Relaxed crystal structures

TlTaS3 (Pna21), relaxed in r2SCAN:
{"group": "Pna2_1", "cell": {"a": 12.253, "b": 7.648, "c": 6.224}, "sites": [["Tl", "4a", 0.1807, -0.0992, 0], ["Ta", "4a", 0.0146, 0.4256, 0.1765], ["S", "4a", 0.066, 0.1743, 0.3185], ["S", "4a", 0.1116, 0.6408, 0.3831], ["S", "4a", 0.1422, 0.4971, 0.8848]]}

TlLaS4 (P4/nbm), relaxed in r2SCAN:
{"group": "P4/nbm", "origin": 1, "cell": {"a": 6.142, "c": 8.116}, "sites": [["La", "2a", 0, 0, 0], ["Tl", "2b", 0, 0, 0.5], ["S", "8m", 0.1205, 0.6205, 0.2135]]}

RbPt2S3 (P-3m1), relaxed in r2SCAN:
{"group": "P-3m1", "cell": {"a": 7.11, "c": 6.768}, "sites": [["Pt", "1a", 0, 0, 0], ["Pt", "3e", 0.5, 0, 0], ["S", "6i", 0.1702, 0.8298, 0.1723], ["Rb", "2d", "1/3", "2/3", 0.5857]]}

TlAcS4 (P4/nbm), relaxed in r2SCAN:
{"group": "P4/nbm", "origin": 1, "cell": {"a": 6.287, "c": 8.161}, "sites": [["Ac", "2a", 0, 0, 0], ["Tl", "2b", 0, 0, 0.5], ["S", "8m", 0.118, 0.618, 0.2205]]}
